Relaxed point defects in TaTcWNC2 (Pmm2)

Each is one defect in a periodic cell, named by the atoms that it adds and removes. Nearby atoms may have rearranged, and its site needn't be the most stable one. Unless it was free, the lattice is the bulk crystal's, which may come from another functional.

One interstitial H atom (C20HN10Ta10Tc10W10), relaxed in r2SCAN with the lattice free:
61
Lattice="5.6617 -2.9008 0 0 0 -15.1454 8.4931 2.9018 15.1454" pbc="T T T"
N 1.435 -0.023 -13.436
C 4.244 -1.454 -10.838
Tc 2.838 -0.003 -10.04
C 1.422 -0.005 -8.354
C 4.253 -0.002 -8.354
W 2.837 -1.454 -7.539
W 5.668 -1.454 -7.538
W 8.499 -1.453 -7.539
C 4.252 -1.454 -5.874
C 7.085 -1.454 -5.874
C 4.252 1.448 -5.873
Tc 0.006 -0.003 -5.05
Tc 2.838 -0.003 -5.051
Tc 5.669 -0.003 -5.05
Tc 8.5 -0.004 -5.053
C 1.423 -0.003 -3.366
C 4.252 -0.003 -3.366
C 7.084 -0.003 -3.368
C 9.915 -0.003 -3.366
W 2.838 -1.454 -2.559
W 5.668 -1.454 -2.566
W 8.499 -1.453 -2.559
W 5.668 1.449 -2.564
W 8.5 1.446 -2.564
N 4.245 -1.452 -0.885
N 7.092 -1.455 -0.885
N 7.084 1.448 -0.865
N 9.913 1.443 -0.86
N 4.255 1.452 -0.86
Ta 2.838 -0.003 -0.002
Ta 5.667 0.046 -0.033
Ta 8.499 -0.01 -0.004
Ta 11.331 0.005 -0.004
Ta 8.501 2.849 -0.033
H 5.668 -1.454 0.884
N 4.24 0.017 1.709
N 7.095 0.016 1.711
N 9.915 -0.003 1.7
N 12.735 -0.022 1.711
Ta 8.498 -1.452 2.59
Ta 5.667 1.449 2.596
Ta 8.501 1.446 2.596
Ta 11.332 1.446 2.59
Ta 5.668 -1.454 2.669
C 7.093 -1.453 4.307
C 7.084 1.448 4.295
C 9.918 1.444 4.295
C 4.25 1.451 4.295
Tc 5.668 0 5.106
Tc 8.5 -0.001 5.104
Tc 11.329 -0.005 5.104
Tc 8.5 2.896 5.106
C 7.083 -0.002 6.791
C 9.915 -0.003 6.791
C 12.746 -0.004 6.791
W 5.668 1.449 7.609
W 8.5 1.447 7.609
C 7.084 1.448 9.273
C 9.916 1.447 9.273
Tc 11.33 -0.002 10.093
C 12.745 -0.002 11.777
